Relaxed structures: C2/m ZnV2O6(001) on P2/c ScTaO4(010)

3 cells of ZnV2O6(001) on 2 of ScTaO4(010), with [130] along [101]; the film is strained by +4.5% and −2.8% in the plane and +0.5% along its normal. The learned potential PET-MAD placed the film on the substrate, for up to three pairs of terminations. DFT then relaxed up to 6 Å on each side of the interface, with the rest of the substrate held and the rest of the film rigid, and the same atoms of each slab alone.

The interface (136 O, 16 Sc, 16 Ta, 24 V and 12 Zn atoms), relaxed in r2SCAN+rVV10:
204
Lattice="-4.6735 5.1068 0 -4.9332 -5.1068 0 0 0 60.48" pbc="T T F"
O -3.641 -2.82 6.94
O -6.046 0.28 6.941
O -1.242 0.28 6.941
O -3.511 2.287 6.94
Sc -4.843 -1.269 7.55
Sc -4.713 3.837 7.55
Ta -7.182 1.281 8.027
Ta -2.379 1.281 8.027
O -6.194 -2.278 8.56
O -8.296 -0.264 8.564
O -3.493 -0.264 8.564
O -6.064 2.829 8.56
O -3.544 -2.838 9.711
O -6.137 0.292 9.714
O -1.334 0.292 9.714
O -3.414 2.269 9.711
Ta -7.237 -1.275 10.172
Ta -2.434 -1.275 10.172
Sc -4.9 -3.831 10.931
Sc -4.771 1.276 10.931
O -5.994 -2.083 11.328
O -8.484 -0.47 11.329
O -3.68 -0.47 11.329
O -5.865 3.024 11.328
O -3.746 -3.035 12.606
O -5.926 0.482 12.606
O -1.123 0.482 12.606
O -3.616 2.072 12.606
Sc -4.836 -1.277 12.961
Sc -4.706 3.83 12.961
Ta -7.173 1.277 13.786
Ta -2.369 1.277 13.786
O -6.214 -2.226 14.194
O -8.261 -0.328 14.194
O -3.458 -0.328 14.194
O -6.084 2.881 14.194
O -3.523 -2.881 15.391
O -6.149 0.328 15.391
O -1.346 0.328 15.391
O -3.393 2.226 15.391
Ta -7.238 -1.277 15.8
Ta -2.434 -1.277 15.8
Sc -4.901 -3.83 16.624
Sc -4.771 1.277 16.624
O -5.991 -2.072 16.98
O -8.484 -0.482 16.98
O -3.681 -0.482 16.98
O -5.861 3.035 16.98
O -3.746 -3.035 18.281
O -5.926 0.482 18.281
O -1.123 0.482 18.281
O -3.616 2.072 18.281
Sc -4.836 -1.277 18.636
Sc -4.706 3.83 18.636
Ta -7.173 1.277 19.461
Ta -2.369 1.277 19.461
O -6.214 -2.226 19.87
O -8.261 -0.328 19.87
O -3.458 -0.328 19.87
O -6.084 2.881 19.87
O -3.523 -2.881 21.067
O -6.149 0.328 21.067
O -1.346 0.328 21.067
O -3.393 2.226 21.067
Ta -7.238 -1.277 21.475
Ta -2.434 -1.277 21.475
Sc -4.901 -3.83 22.3
Sc -4.771 1.277 22.3
O -5.991 -2.072 22.655
O -8.484 -0.482 22.655
O -3.681 -0.482 22.655
O -5.861 3.035 22.655
O -1.132 0.468 23.876
O -3.651 2.098 23.933
O -3.74 -3.061 24.014
O -5.956 0.459 23.966
Sc -4.833 -1.278 24.255
Sc -4.72 3.84 24.377
Ta -2.352 1.292 25.055
Ta -7.166 1.239 25.185
O -6.18 -2.239 25.462
O -3.463 -0.338 25.452
O -6.049 2.797 25.598
O -8.318 -0.287 25.71
O -1.354 0.298 26.536
O -3.332 2.242 26.695
O -6.056 0.253 26.784
O -3.466 -2.933 26.91
Ta -2.612 -1.174 27.125
Ta -6.981 -1.449 27.249
Sc -4.77 -4.366 27.743
Sc -4.83 1.507 27.816
O -3.659 -0.15 28.198
O -5.807 3.45 28.243
O -5.9 -2.608 28.275
O -8.118 -0.662 28.439
O -0.632 0.457 29.695
O -5.235 1.818 29.839
O -5.572 -1.087 30.117
V -5.607 3.795 30.234
V -5.889 -2.912 30.386
O -2.443 -1.311 30.822
V -5.729 0.437 30.857
O -2.493 2.08 30.905
O -7.314 0.647 31.247
O -4.604 3.775 31.595
O -4.893 -3.011 31.728
O -4.659 0.426 32.164
Zn -8.64 0.295 32.547
Zn -3.57 -1.26 32.6
Zn -3.513 2.123 32.636
O -7.262 -1.343 33.255
O -2.315 0.426 33.294
O -7.065 2.38 33.299
O -4.748 -1.308 34.244
O -4.781 -4.658 34.267
O -4.597 2.214 34.297
V -6.358 -1.259 34.665
V -1.473 0.454 34.729
V -6.224 2.196 34.708
O -6.554 0.465 35.216
O -6.622 -2.95 35.315
O -1.744 -1.218 35.368
O -3.342 -2.908 35.972
O -8.102 -1.206 35.972
O -3.255 0.496 35.972
V -3.547 -1.206 36.57
V -8.307 0.496 36.57
V -3.46 2.198 36.57
O -5.257 -4.655 36.995
O -5.17 -1.251 36.995
O -5.084 2.153 36.995
O -2.681 -1.172 38.004
O -7.441 0.53 38.004
O -2.594 2.232 38.004
Zn -6.258 -1.218 38.658
Zn -1.411 0.484 38.658
Zn -6.171 2.187 38.658
O -5.066 -2.979 39.311
O -4.979 0.425 39.311
O -4.892 3.83 39.311
O -7.335 -1.195 40.326
O -2.488 0.507 40.326
O -7.248 2.209 40.326
V -4.201 -2.944 40.745
V -4.114 0.46 40.745
V -4.027 3.865 40.745
O -4.489 -4.644 41.344
O -4.402 -1.24 41.344
O -4.316 2.165 41.344
O -5.979 -2.908 41.998
O -5.892 0.496 41.998
O -5.806 3.901 41.998
V -6.184 -1.206 42.596
V -1.337 0.496 42.596
V -6.097 2.198 42.596
O -3.047 -2.953 43.021
O -7.807 -1.251 43.021
O -2.961 0.451 43.021
O -5.404 -4.577 44.03
O -5.318 -1.172 44.03
O -5.231 2.232 44.03
Zn -4.135 -2.92 44.684
Zn -4.048 0.484 44.684
Zn -3.962 3.889 44.684
O -2.856 -1.277 45.337
O -7.616 0.425 45.337
O -2.769 2.128 45.337
O -5.212 -2.898 46.352
O -5.125 0.507 46.352
O -5.039 3.911 46.352
V -6.838 -2.944 46.771
V -1.991 -1.242 46.771
V -6.751 0.46 46.771
O -7.039 -1.24 47.37
O -2.192 0.462 47.37
O -6.953 2.165 47.37
O -3.769 -1.206 48.024
O -8.529 0.496 48.024
O -3.683 2.199 48.024
V -4.05 -2.904 48.635
V -3.963 0.5 48.635
V -3.877 3.905 48.635
O -5.663 -2.904 49.09
O -5.577 0.501 49.09
O -5.49 3.905 49.09
O -3.159 -2.917 50.034
O -7.919 -1.215 50.034
O -3.073 0.487 50.034
Zn -6.746 -2.898 50.741
Zn -1.9 -1.196 50.741
Zn -6.66 0.506 50.741
O -5.622 -1.196 51.519
O -0.776 0.506 51.519
O -5.536 2.208 51.519
O -3.077 -1.23 52.323
O -7.837 0.472 52.323
O -2.99 2.174 52.323
V -4.706 -4.611 52.86
V -4.619 -1.206 52.86
V -4.533 2.198 52.86
O -4.888 -2.901 53.548
O -4.802 0.503 53.548
O -4.715 3.908 53.548

The strained slab of C2/m ZnV2O6(001) alone (72 O, 24 V and 12 Zn atoms), relaxed in r2SCAN+rVV10:
108
Lattice="-4.6735 5.1068 0 -4.9332 -5.1068 0 0 0 38.4" pbc="T T F"
O -5.486 -1.243 7.332
O -0.639 0.459 7.332
O -5.399 2.161 7.332
V -5.767 -2.939 8.012
V -5.681 0.465 8.012
V -5.594 3.87 8.012
O -2.471 -1.214 8.533
O -7.231 0.488 8.533
O -2.384 2.191 8.533
O -4.781 -2.951 9.365
O -4.694 0.453 9.365
O -4.608 3.858 9.365
Zn -3.63 -1.248 10.131
Zn -8.39 0.454 10.131
Zn -3.544 2.156 10.131
O -7.229 -1.227 10.824
O -2.382 0.474 10.824
O -7.142 2.177 10.824
O -4.802 -4.645 11.778
O -4.716 -1.24 11.778
O -4.629 2.165 11.778
V -6.331 -1.241 12.227
V -1.484 0.461 12.227
V -6.244 2.164 12.227
O -6.615 -2.938 12.832
O -1.768 -1.236 12.832
O -6.529 0.467 12.832
O -3.345 -2.907 13.502
O -8.105 -1.205 13.502
O -3.258 0.498 13.502
V -3.55 -1.205 14.1
V -8.31 0.497 14.1
V -3.463 2.2 14.1
O -5.26 -4.654 14.525
O -5.174 -1.25 14.525
O -5.087 2.155 14.525
O -2.684 -1.171 15.534
O -7.444 0.531 15.534
O -2.597 2.234 15.534
Zn -6.261 -1.217 16.188
Zn -1.414 0.486 16.188
Zn -6.174 2.188 16.188
O -5.069 -2.978 16.84
O -4.982 0.427 16.84
O -4.896 3.831 16.84
O -7.338 -1.194 17.856
O -2.491 0.508 17.856
O -7.251 2.21 17.856
V -4.204 -2.943 18.275
V -4.117 0.461 18.275
V -4.031 3.866 18.275
O -4.492 -4.643 18.874
O -4.405 -1.239 18.874
O -4.319 2.166 18.874
O -5.982 -2.907 19.528
O -5.895 0.498 19.528
O -5.809 3.902 19.528
V -6.187 -1.205 20.126
V -1.34 0.497 20.126
V -6.1 2.2 20.126
O -3.05 -2.952 20.551
O -7.811 -1.25 20.551
O -2.964 0.452 20.551
O -5.407 -4.575 21.56
O -5.321 -1.171 21.56
O -5.234 2.234 21.56
Zn -4.138 -2.919 22.214
Zn -4.051 0.486 22.214
Zn -3.965 3.89 22.214
O -2.859 -1.276 22.866
O -7.619 0.427 22.866
O -2.772 2.129 22.866
O -5.215 -2.896 23.882
O -5.128 0.508 23.882
O -5.042 3.913 23.882
V -6.841 -2.943 24.301
V -1.994 -1.241 24.301
V -6.754 0.461 24.301
O -7.042 -1.239 24.9
O -2.196 0.464 24.9
O -6.956 2.166 24.9
O -3.772 -1.205 25.554
O -8.532 0.498 25.554
O -3.686 2.2 25.554
V -4.053 -2.903 26.165
V -3.966 0.502 26.165
V -3.88 3.906 26.165
O -5.667 -2.903 26.62
O -5.58 0.502 26.62
O -5.494 3.906 26.62
O -3.162 -2.916 27.564
O -7.922 -1.214 27.564
O -3.076 0.488 27.564
Zn -6.749 -2.897 28.271
Zn -1.903 -1.195 28.271
Zn -6.663 0.507 28.271
O -5.625 -1.195 29.049
O -0.779 0.507 29.049
O -5.539 2.21 29.049
O -3.08 -1.229 29.853
O -7.84 0.473 29.853
O -2.993 2.175 29.853
V -4.709 -4.609 30.389
V -4.622 -1.205 30.389
V -4.536 2.199 30.389
O -4.891 -2.9 31.078
O -4.805 0.505 31.078
O -4.718 3.909 31.078
